Relaxed surfaces of Hg14CdTe15 (Pm)

Miller indices refer to the conventional cell with roughly a = 20.1 Å, b = 4.6 Å, c = 26.3 Å, beta = 73.8°. A slab's termination, or an adsorbate's site, needn't be the most stable one. Unless it was free, the lattice is the bulk crystal's, which may come from another functional.

A (110) slab (6 Cd, 84 Hg and 90 Te atoms), relaxed in r2SCAN+rVV10 with the first 66 atoms held:
180
Lattice="20.4814 0 0 7.3102 25.3344 0 0 0 27.636" pbc="T T F"
Te 3.252 5.696 11.501
Te 13.523 5.898 11.495
Cd 6.249 13.494 11.674
Cd 16.5 13.694 11.662
Te 7.24 16.162 11.725
Te 17.511 16.347 11.719
Hg 9.746 24.428 11.753
Te 4.234 1.283 12.022
Hg 7.381 9.001 12.235
Hg 17.551 9.125 12.21
Te 8.338 11.737 12.273
Te 18.511 11.799 12.253
Hg 11.286 19.628 12.428
Hg 21.719 20.029 12.446
Te 12.032 22.419 12.415
Te 22.508 22.671 12.452
Hg 18.429 4.462 12.724
Hg 8.495 4.422 12.797
Te 9.415 7.216 12.823
Te 19.495 7.169 12.789
Hg 12.448 15.121 12.997
Hg 22.6 15.335 12.962
Te 13.401 17.873 13.034
Te 23.608 17.948 13.021
Te 20.545 2.668 13.332
Te 10.452 2.561 13.373
Hg 13.497 10.58 13.542
Hg 23.556 10.851 13.482
Te 14.488 13.325 13.588
Te 4.165 13.441 13.561
Te 7.771 24.227 13.675
Hg 17.404 20.519 13.782
Hg 7.346 21.52 13.757
Hg 4.127 6.582 14.01
Hg 14.674 5.974 14.121
Te 15.512 8.772 14.128
Te 5.271 9.105 14.106
Hg 18.588 16.597 14.317
Hg 8.222 16.83 14.273
Te 9.222 19.462 14.328
Hg 4.756 2.544 14.424
Te 19.727 19.298 14.4
Te 6.352 4.735 14.647
Te 16.447 3.996 14.662
Hg 19.562 12.13 14.84
Hg 9.307 12.457 14.815
Te 20.619 14.827 14.904
Te 10.358 15.072 14.883
Hg 12.918 22.227 14.997
Hg 23.431 22.241 15.059
Hg 20.5 7.637 15.356
Hg 10.382 8.015 15.359
Te 21.598 10.337 15.429
Te 11.392 10.623 15.418
Hg 24.689 18.329 15.611
Hg 14.396 18.468 15.589
Te 15.431 21.209 15.646
Te 25.771 20.945 15.686
Hg 21.373 3.462 15.836
Hg 10.94 3.942 15.759
Te 2.219 5.994 15.974
Te 12.49 6.196 15.967
Cd 5.216 13.792 16.146
Cd 15.466 13.993 16.135
Te 6.207 16.461 16.197
Te 16.478 16.645 16.192
Te 8.574 15.929 6.813
Te 18.361 16.193 7.096
Te 19.883 11.511 7.542
Te 9.613 11.58 7.608
Te 12.642 21.433 7.635
Cd 7.66 13.558 7.792
Cd 18.114 13.618 7.801
Te 10.861 7.55 8.005
Te 20.89 7.014 8.123
Te 5.408 0.079 8.176
Hg 24.18 19.791 8.165
Te 23.546 22.32 8.165
Hg 10.879 4.908 8.309
Hg 19.012 9.027 8.348
Te 25.333 17.385 8.372
Te 14.803 17.46 8.394
Hg 8.586 9.202 8.472
Hg 2.628 0.557 8.612
Te 1.923 3.228 8.579
Hg 12.491 18.787 8.848
Hg 10.171 21.824 8.761
Te 11.402 2.399 8.85
Hg 19.876 4.574 8.961
Te 15.597 12.981 9.036
Te 5.152 13.318 9.035
Hg 13.723 15.064 9.267
Hg 23.414 15.789 9.293
Hg 8.692 16.56 9.389
Te 8.361 23.736 9.424
Hg 19.426 16.716 9.527
Te 6.215 8.52 9.623
Te 16.558 8.454 9.553
Hg 4.536 10.757 9.69
Hg 14.661 10.465 9.804
Te 20.872 19.178 9.794
Hg 12.919 23.162 9.84
Hg 6.069 2.062 9.921
Te 10.004 19.139 9.949
Te 7.804 4.158 9.986
Te 17.609 3.606 10.079
Hg 15.954 5.736 10.178
Hg 20.52 11.855 10.245
Hg 10.238 12.367 10.227
Hg 5.679 5.746 10.363
Hg 18.512 20.175 10.365
Te 21.333 14.675 10.524
Te 11.261 14.962 10.453
Hg 24.592 21.956 10.704
Hg 21.51 7.413 10.841
Hg 11.316 7.684 10.786
Te 22.621 10.098 10.945
Te 12.25 10.372 11.036
Hg 15.408 18.137 11.061
Te 6.533 20.735 11.12
Hg 5.34 18.235 11.245
Hg 11.97 3.559 11.274
Te 16.165 20.968 11.316
Hg 1.935 3.046 11.375
Hg 7.752 24.505 16.332
Te 3.091 1.401 16.363
Te 17.415 11.988 16.619
Te 7.263 11.957 16.657
Hg 16.38 9.221 16.806
Hg 6.038 9.281 16.822
Hg 10.062 19.882 16.941
Te 10.934 22.747 16.853
Hg 20.609 20.144 16.995
Te 21.524 22.85 17.054
Te 18.433 7.31 17.221
Te 8.326 7.622 17.245
Hg 17.075 4.451 17.349
Te 12.217 17.891 17.313
Te 22.432 17.884 17.315
Hg 7.305 4.947 17.391
Hg 11.359 14.811 17.528
Hg 21.6 14.842 17.559
Te 19.455 2.753 17.75
Te 9.248 2.873 17.734
Hg 12.585 11.039 17.99
Hg 22.764 11.042 17.96
Hg 4.131 3.125 18.052
Hg 16.548 20.773 18.113
Hg 6.629 21.547 18.24
Te 23.912 13.619 18.292
Te 13.702 13.662 18.277
Hg 7.917 17.021 18.302
Hg 18.225 17.004 18.304
Hg 3.211 6.834 18.529
Hg 13.96 6.639 18.732
Hg 19.064 12.558 18.715
Hg 12.736 22.349 18.723
Hg 8.881 12.578 18.772
Te 27.306 24.225 18.767
Te 4.315 9.344 18.92
Te 14.597 9.313 18.881
Hg 23.323 22.266 18.904
Hg 20.027 8.451 19.128
Hg 13.466 19.271 19.149
Te 18.765 19.676 19.136
Hg 20.523 4.635 19.234
Hg 23.823 19.113 19.178
Te 8.421 19.627 19.151
Te 15.219 4.329 19.288
Hg 10.478 4.618 19.299
Hg 10.029 8.386 19.317
Te 5.345 4.998 19.422
Te 9.472 15.191 19.589
Te 19.695 15.158 19.617
Te 10.598 10.936 20.102
Te 20.756 10.893 20.06
Te 14.608 21.374 20.368
Te 21.678 6.57 20.572
Te 24.941 21.033 20.621
Te 11.565 6.537 20.692

A (011) slab (6 Cd, 84 Hg and 90 Te atoms), relaxed in r2SCAN+rVV10 with the first 64 atoms held:
180
Lattice="19.9582 0 0 7.5018 25.6934 0 0 0 27.7284" pbc="T T F"
Te 9.087 11.704 11.447
Hg 20.605 11.922 11.487
Te 15.398 13.177 11.716
Cd 6.943 13.468 11.768
Hg 5.941 2.127 12.043
Te 21.69 14.565 11.968
Hg 13.304 14.979 12.043
Te 1.126 2.32 12.078
Te 7.96 16.084 12.245
Hg 12.287 3.412 12.276
Hg 19.605 16.341 12.291
Hg 18.912 4.121 12.405
Te 7.578 4.263 12.431
Te 14.282 17.678 12.535
Hg 5.908 17.956 12.585
Te 13.877 5.611 12.677
Hg 5.296 6.118 12.769
Te 20.774 18.988 12.773
Te 20.006 6.775 12.888
Hg 12.112 19.441 12.855
Hg 11.714 7.437 13.009
Hg 18.39 20.226 12.998
Te 7.018 20.52 13.052
Te 6.469 8.589 13.218
Hg 18.011 8.732 13.245
Hg 24.575 21.833 13.291
Te 12.878 22.181 13.354
Te 12.75 9.993 13.474
Hg 4.215 10.343 13.538
Te 18.996 11.355 13.722
Hg 10.532 24.197 13.721
Hg 10.612 11.833 13.809
Te 5.335 12.881 13.999
Te 4.875 0.634 14.109
Cd 16.932 13.254 14.067
Te 11.256 1.8 14.321
Te 11.689 14.396 14.275
Hg 23.193 14.779 14.345
Hg 2.506 2.524 14.452
Te 17.97 15.854 14.54
Te 17.408 3.125 14.562
Hg 9.498 16.161 14.596
Hg 9.248 3.665 14.66
Te 24.227 17.341 14.811
Te 3.867 5.001 14.903
Hg 15.589 5.102 14.922
Hg 15.834 17.683 14.873
Te 10.524 18.741 15.066
Te 10.192 6.406 15.159
Hg 21.568 6.654 15.204
Hg 22.288 19.421 15.19
Te 16.448 7.849 15.421
Te 16.895 20.37 15.362
Hg 8.598 20.799 15.44
Hg 8.105 8.198 15.485
Hg 14.317 21.412 15.552
Te 2.736 9.3 15.686
Te 23.098 22.014 15.661
Hg 14.381 9.662 15.751
Te 9.035 23.462 15.925
Te 9.087 10.88 15.973
Hg 20.605 11.098 16.013
Te 15.398 12.353 16.241
Cd 6.943 12.644 16.294
Te 21.976 15.702 6.988
Te 1.56 3.711 7.208
Te 15.301 13.609 7.179
Te 7.696 4.921 7.585
Hg 14.751 16.103 7.641
Te 8.197 17.069 7.551
Te 14.775 18.791 7.777
Te 14.035 6.55 7.948
Te 20.805 19.892 7.979
Te 20.197 7.672 8.127
Te 7.204 21.451 8.208
Te 6.77 9.252 8.316
Hg 20.064 17.057 8.303
Te 13.289 22.575 8.293
Hg 6.162 2.955 8.447
Cd 6.562 15.187 8.437
Hg 19.421 4.892 8.506
Te 12.968 10.85 8.647
Hg 12.616 4.512 8.769
Hg 6.384 18.853 8.756
Hg 5.832 6.696 8.85
Te 19.375 12.307 8.997
Hg 12.495 19.621 8.952
Hg 12.149 8.296 9.133
Hg 18.661 9.648 9.223
Hg 18.729 20.752 9.297
Cd 16.98 13.688 9.389
Hg 22.712 14.982 9.444
Hg 25.02 22.196 9.535
Hg 4.629 10.164 9.604
Te 5.142 13.265 9.561
Te 11.95 15.24 9.552
Hg 11.252 23.714 9.591
Te 4.74 1.149 9.716
Hg 2.18 2.921 9.666
Te 11.136 2.6 9.82
Hg 11.186 12.576 9.832
Te 17.949 16.512 9.993
Te 17.333 4.048 10.056
Hg 9.074 4.55 10.052
Hg 9.616 16.598 10.05
Te 24.268 17.852 10.238
Te 3.893 5.592 10.407
Hg 15.668 6.215 10.39
Hg 15.928 18.474 10.403
Hg 22.294 19.868 10.436
Hg 21.477 7.151 10.507
Te 10.391 19.434 10.595
Te 10.125 7.223 10.666
Te 16.473 8.876 10.88
Hg 7.991 9.064 10.9
Hg 8.436 21.622 10.867
Hg 13.933 22.254 10.889
Te 16.77 21.285 11.009
Te 22.954 22.595 11.097
Hg 14.244 10.611 11.156
Te 9.211 24.293 11.171
Te 22.556 9.902 11.297
Te 21.502 13.823 16.413
Te 1.12 1.441 16.601
Hg 5.909 1.144 16.658
Hg 13.075 13.925 16.693
Te 7.893 15.322 16.712
Hg 12.22 2.634 16.806
Hg 19.62 15.929 16.873
Hg 18.701 2.995 17.021
Te 7.775 3.161 17.032
Te 14.151 16.805 16.954
Te 13.677 5.015 17.082
Hg 5.529 4.775 17.223
Hg 5.8 17.24 17.245
Te 20.125 5.853 17.441
Te 20.859 18.352 17.438
Te 6.295 7.575 17.533
Hg 12.024 18.685 17.457
Hg 18.393 19.461 17.621
Te 7.05 19.698 17.579
Hg 11.31 6.95 17.691
Te 12.751 21.531 17.793
Hg 17.796 7.327 17.874
Te 12.539 9.524 17.882
Hg 4.401 9.727 17.941
Hg 24.619 21.04 17.857
Te 18.669 10.392 18.021
Cd 17.401 12.905 18.07
Hg 23.632 13.918 18.127
Hg 2.934 2.356 18.367
Hg 9.929 15.71 18.52
Hg 10.338 23.986 18.476
Hg 9.973 11.489 18.618
Hg 15.675 4.168 18.694
Te 5.621 12.08 18.723
Hg 16.239 16.777 18.693
Te 4.819 0.091 18.932
Te 11.218 1.244 18.923
Hg 14.828 20.461 19.026
Hg 2.281 6.403 19.125
Te 11.724 13.658 19.06
Hg 14.477 8.322 19.236
Te 18.296 15.116 19.341
Hg 8.123 8.26 19.42
Hg 20.818 9.832 19.447
Hg 10.443 3.693 19.497
Te 17.747 2.791 19.55
Te 24.608 16.141 19.576
Hg 9.309 20.288 19.643
Te 4.112 4.408 19.672
Hg 23.41 18.52 19.782
Te 10.779 18.008 19.858
Te 16.96 19.291 20.016
Te 22.929 21.091 20.012
Te 10.245 6.271 20.134
Te 8.58 22.774 20.17
Te 16.485 6.998 20.26
Te 3.053 8.777 20.406
Te 9.013 10.328 20.848

A (011) slab (6 Cd, 84 Hg and 90 Te atoms), relaxed in r2SCAN+rVV10 with the first 69 atoms held:
180
Lattice="19.9582 0 0 7.5018 25.6934 0 0 0 27.9577" pbc="T T F"
Te 15.398 13.177 11.389
Cd 6.943 13.468 11.441
Te 21.69 14.565 11.641
Hg 5.941 2.127 11.716
Hg 13.304 14.979 11.716
Te 1.126 2.32 11.751
Hg 12.287 3.412 11.949
Te 7.96 16.084 11.918
Hg 19.605 16.341 11.964
Hg 18.912 4.121 12.078
Te 7.578 4.263 12.104
Te 14.282 17.678 12.208
Te 13.877 5.611 12.35
Hg 5.908 17.956 12.258
Hg 5.296 6.118 12.442
Te 20.774 18.988 12.446
Hg 12.112 19.441 12.528
Te 20.006 6.775 12.561
Hg 11.714 7.437 12.682
Hg 18.39 20.226 12.671
Te 7.018 20.52 12.725
Te 6.469 8.589 12.891
Hg 18.011 8.732 12.918
Hg 24.575 21.833 12.964
Te 12.878 22.181 13.027
Te 12.75 9.993 13.147
Hg 4.215 10.343 13.211
Te 18.996 11.355 13.395
Hg 10.532 24.197 13.394
Hg 10.612 11.833 13.482
Te 5.335 12.881 13.672
Cd 16.932 13.254 13.74
Te 4.875 0.634 13.782
Te 11.689 14.396 13.948
Te 11.256 1.8 13.994
Hg 23.193 14.779 14.018
Hg 2.506 2.524 14.125
Te 17.408 3.125 14.235
Te 17.97 15.854 14.213
Hg 9.248 3.665 14.333
Hg 9.498 16.161 14.269
Te 24.227 17.341 14.484
Hg 15.834 17.683 14.546
Te 3.867 5.001 14.576
Hg 15.589 5.102 14.595
Te 10.524 18.741 14.739
Te 10.192 6.406 14.832
Hg 21.568 6.654 14.877
Hg 22.288 19.421 14.863
Te 16.895 20.37 15.035
Te 16.448 7.849 15.094
Hg 8.598 20.799 15.113
Hg 8.105 8.198 15.158
Hg 14.317 21.412 15.225
Te 23.098 22.014 15.334
Te 2.736 9.3 15.359
Hg 14.381 9.662 15.424
Te 9.087 10.88 15.646
Te 9.035 23.462 15.598
Hg 20.605 11.098 15.686
Te 15.398 12.353 15.914
Cd 6.943 12.644 15.967
Hg 5.941 1.304 16.241
Te 21.69 13.741 16.167
Hg 13.304 14.155 16.242
Te 1.126 1.497 16.276
Te 7.96 15.261 16.443
Hg 12.287 2.588 16.475
Hg 19.605 15.517 16.49
Te 1.59 3.673 6.862
Te 14.839 18.946 7.245
Te 7.578 5.175 7.312
Te 7.725 16.477 7.38
Te 14.028 6.585 7.609
Te 20.669 20.121 7.733
Te 20.302 7.687 7.78
Hg 7.45 19.034 7.781
Te 7.484 21.704 7.888
Hg 6.097 3.155 8.122
Hg 19.486 4.933 8.14
Te 6.55 9.478 8.083
Te 13.463 22.762 8.243
Te 12.941 10.879 8.295
Hg 12.572 4.563 8.42
Te 19.424 12.086 8.488
Hg 19.289 18.005 8.541
Hg 12.626 19.94 8.516
Hg 5.633 6.982 8.615
Hg 12.126 8.291 8.774
Hg 18.544 9.393 8.931
Te 5.573 13.638 8.959
Te 12.009 15.247 9.222
Hg 18.776 21.306 9.191
Te 4.768 1.242 9.349
Hg 2.18 2.905 9.336
Hg 25.219 22.062 9.255
Hg 4.643 11.095 9.407
Te 11.072 2.683 9.485
Hg 11.171 12.626 9.513
Hg 9.475 16.289 9.487
Hg 11.399 23.827 9.519
Te 17.393 4.072 9.675
Hg 9.017 4.664 9.688
Cd 17.484 13.491 9.654
Hg 15.182 18.128 9.716
Te 24.508 18.134 9.719
Te 17.675 16.382 9.83
Hg 23.796 15.46 10.043
Te 3.852 5.596 10.107
Hg 15.634 6.144 10.061
Hg 21.515 7.236 10.234
Te 10.54 19.288 10.157
Te 10.098 7.318 10.346
Hg 22.439 19.839 10.319
Hg 7.893 9.119 10.503
Te 16.409 8.846 10.589
Hg 8.846 21.474 10.666
Te 23.071 22.611 10.689
Hg 14.153 10.572 10.79
Hg 14.44 22.233 10.758
Te 22.618 9.989 10.917
Te 9.186 24.239 10.927
Te 9.107 11.705 11.106
Hg 20.529 11.871 11.079
Te 17.274 22.308 11.109
Te 13.988 16.989 16.576
Hg 18.728 3.032 16.702
Te 7.722 3.356 16.698
Hg 5.458 4.979 16.936
Hg 5.573 16.825 16.894
Te 14.031 4.679 16.976
Te 19.946 5.877 17.026
Te 20.865 18.109 16.959
Te 6.906 19.536 17.109
Hg 11.838 6.354 17.156
Te 6.333 7.742 17.301
Hg 11.736 18.998 17.267
Hg 18.432 19.232 17.298
Hg 18.069 7.942 17.451
Hg 24.52 20.984 17.529
Te 12.648 9.127 17.565
Te 12.898 21.622 17.561
Hg 4.07 9.629 17.788
Hg 2.984 2.383 18.035
Te 19.148 10.485 17.965
Hg 10.48 23.954 17.958
Hg 10.543 11.031 18.076
Te 5.114 12.277 18.113
Hg 16.175 16.446 18.1
Cd 17.125 12.422 18.221
Te 10.942 0.98 18.274
Hg 9.492 16.375 18.335
Te 11.449 13.727 18.401
Te 4.861 0.188 18.508
Hg 2.049 6.394 18.729
Hg 14.937 20.37 18.691
Hg 22.396 14.31 18.848
Te 17.303 2.306 18.909
Hg 8.47 7.512 18.945
Te 18.227 14.927 18.917
Hg 8.556 20.665 18.936
Hg 10.27 3.411 18.976
Hg 16.498 4.793 19.12
Hg 14.8 9.078 19.237
Te 4.021 4.527 19.338
Cd 7.115 11.038 19.328
Te 24.524 16.103 19.349
Hg 13.558 12.716 19.631
Hg 23.439 18.537 19.565
Te 16.989 19.064 19.636
Te 10.545 5.965 19.732
Te 10.672 18.272 19.699
Te 22.975 21.106 19.767
Te 16.767 7.34 19.945
Hg 21.323 10.853 20.011
Te 2.943 8.65 20.141
Te 9.869 22.531 20.232
Te 9.284 9.974 20.38
Te 15.675 11.483 20.548
Te 20.973 13.346 20.92

A (213) slab (6 Cd, 84 Hg and 90 Te atoms), relaxed in r2SCAN+rVV10 with the first 65 atoms held:
180
Lattice="21.9765 0 0 -9.3868 26.9667 0 0 0 26.0455" pbc="T T F"
Hg 18.861 7.279 11.024
Te 4.921 25.675 11.004
Te 2.498 7.379 11.12
Hg 0.846 9.528 11.106
Hg 4.008 12.969 11.237
Te 5.82 10.813 11.327
Hg 7.327 15.964 11.281
Te 9.224 13.947 11.464
Hg 10.64 19.43 11.496
Te 12.547 17.315 11.648
Hg 14.031 22.402 11.566
Hg 7.566 2.162 11.673
Te -6.083 20.319 11.708
Te -2.791 23.597 11.843
Hg -4.54 25.838 11.815
Te 0.309 26.866 11.88
Hg 11.172 5.525 11.995
Hg 15.138 7.629 12.025
Te 16.962 5.559 12.153
Hg -3.636 11.197 12.224
Hg -0.251 14.048 12.246
Te -1.671 9.143 12.427
Te 1.627 12.019 12.415
Cd 3.029 17.434 12.415
Hg -9.118 26.284 12.431
Hg 6.419 20.321 12.453
Te 4.903 15.323 12.553
Te 8.312 18.325 12.642
Te 11.58 21.719 12.808
Hg 9.819 23.984 12.784
Te 5.244 1.345 12.93
Hg 7.09 6.069 12.891
Te -6.937 24.683 12.909
Te 9.241 3.923 13.152
Hg 10.586 9.422 13.154
Hg 14.1 12.113 13.181
Hg -4.637 15.547 13.348
Te 12.659 7.322 13.394
Te 15.995 10.102 13.365
Hg -1.229 18.487 13.414
Hg 5.316 24.2 13.352
Te -2.694 13.482 13.535
Te 0.673 16.465 13.598
Hg 2.031 21.814 13.552
Te 3.972 19.76 13.743
Te 7.481 22.672 13.848
Hg 2.902 6.989 13.875
Hg 6.276 10.135 14.001
Te 10.554 26.336 14.02
Te 4.874 4.956 14.089
Hg 9.605 13.605 14.226
Te 8.326 8.23 14.302
Cd 13.045 16.519 14.299
Hg 0.653 25.588 14.276
Hg -5.648 19.833 14.443
Te 11.652 11.605 14.49
Te 14.992 14.526 14.515
Hg -2.312 22.912 14.525
Te -3.658 17.831 14.678
Te -0.341 20.916 14.753
Hg 16.935 5.824 14.94
Te 2.995 24.22 14.92
Te 0.573 5.924 15.036
Hg -1.079 8.073 15.022
Hg 2.083 11.514 15.153
Te 5.072 9.678 7.363
Te 8.713 13.052 7.386
Te 10.506 15.23 7.487
Te 14.118 18.24 7.467
Te -4.477 21.422 7.609
Hg 2.516 10.036 7.724
Te -0.68 24.558 7.744
Hg 2.167 24.935 7.761
Te 12.483 0.905 7.877
Hg 6.243 13.963 7.976
Hg 14.166 20.83 7.978
Hg -4.576 23.993 8.077
Hg 8.018 0.089 8.279
Te 18.605 6.989 8.271
Te -0.106 9.984 8.264
Te 3.624 13.355 8.32
Hg 9.104 17.639 8.277
Hg 10.368 2.374 8.423
Hg 18.326 9.562 8.604
Te 6.52 16.828 8.607
Te 10.546 19.891 8.632
Te 7.713 2.696 8.836
Hg -0.425 12.556 8.842
Te -8.007 23.393 8.802
Te -4.52 26.547 8.818
Hg 13.086 6.826 9.036
Hg 2.903 15.829 8.994
Hg 4.201 23.689 9.014
Te 10.93 5.34 9.168
Te 15.02 8.608 9.204
Cd 4.96 19.052 9.324
Hg 8.785 21.826 9.338
Hg -7.12 26.86 9.263
Te -3.633 12.121 9.368
Hg 11.557 24.517 9.388
Te -0.241 15.137 9.463
Te 2.342 18.332 9.714
Te 5.957 21.513 9.717
Te 21.747 0.391 9.854
Hg 8.941 7.545 9.88
Hg 4.755 8.42 9.857
Hg 13.017 10.321 9.871
Hg 15.92 13.208 9.94
Hg -2.696 16.147 9.976
Te 8.948 24.465 9.988
Te 6.636 6.247 10.101
Hg 8.061 11.804 10.059
Cd 14.83 18.225 10.121
Hg 11.254 15.405 10.187
Te 10.255 9.867 10.311
Hg -3.884 21.491 10.323
Hg 12.008 0 10.496
Te 13.299 12.994 10.507
Hg -0.006 20.489 10.538
Te -5.306 15.953 10.561
Hg -0.35 24.35 10.633
Te -2.188 19.008 10.713
Te 1.77 22.445 10.799
Te 3.882 9.332 15.125
Te 7.084 12.705 15.179
Te 10.478 16.012 15.44
Te 13.745 19.074 15.427
Hg 4.962 15.135 15.471
Hg 8.274 18.548 15.498
Hg 11.649 21.543 15.633
Te -4.927 22.356 15.602
Hg -7.399 25.42 15.728
Te -1.724 25.503 15.7
Hg 5.235 1.295 15.794
Hg 9.113 3.847 15.961
Hg 13.082 6.218 16.012
Hg 16.599 9.846 16.141
Hg -1.937 12.576 16.306
Te -0.18 10.419 16.397
Cd 1.129 15.804 16.372
Te 18.395 7.584 16.507
Te 15.21 4.442 16.65
Hg 4.435 19.046 16.582
Hg 10.682 24.812 16.583
Te 2.72 0.846 16.658
Te 3.003 13.673 16.65
Te 6.414 17.015 16.804
Hg 5.361 4.645 16.875
Hg 7.707 22.514 16.915
Hg 8.436 11.352 16.995
Te 9.619 20.351 17.03
Te 13.051 23.494 17.009
Hg 9.027 7.559 17.072
Hg 5.203 8.15 17.094
Te 14.106 8.747 17.142
Cd 11.924 14.55 17.121
Hg 15.82 13.867 17.239
Hg 15.093 17.691 17.234
Te 7.237 2.427 17.288
Hg 1.866 5.321 17.258
Hg -3.609 20.826 17.313
Hg 3.197 22.659 17.306
Te 10.826 5.451 17.39
Hg 12.26 10.925 17.39
Hg -2.987 16.843 17.354
Hg -0.453 23.948 17.426
Te 8.15 25.144 17.365
Hg 0.184 19.889 17.476
Te 17.634 11.856 17.645
Te -1.131 14.866 17.704
Te 2.148 18.017 17.782
Hg 15.974 6.778 17.962
Te 5.413 21.281 17.983
Te 6.797 6.745 18.577
Te 9.929 9.873 18.56
Te 13.399 13.095 18.732
Te -5.427 16.169 18.773
Te -2.213 19.223 18.84
Te 3.513 4.283 18.947
Te 0.973 22.369 18.943
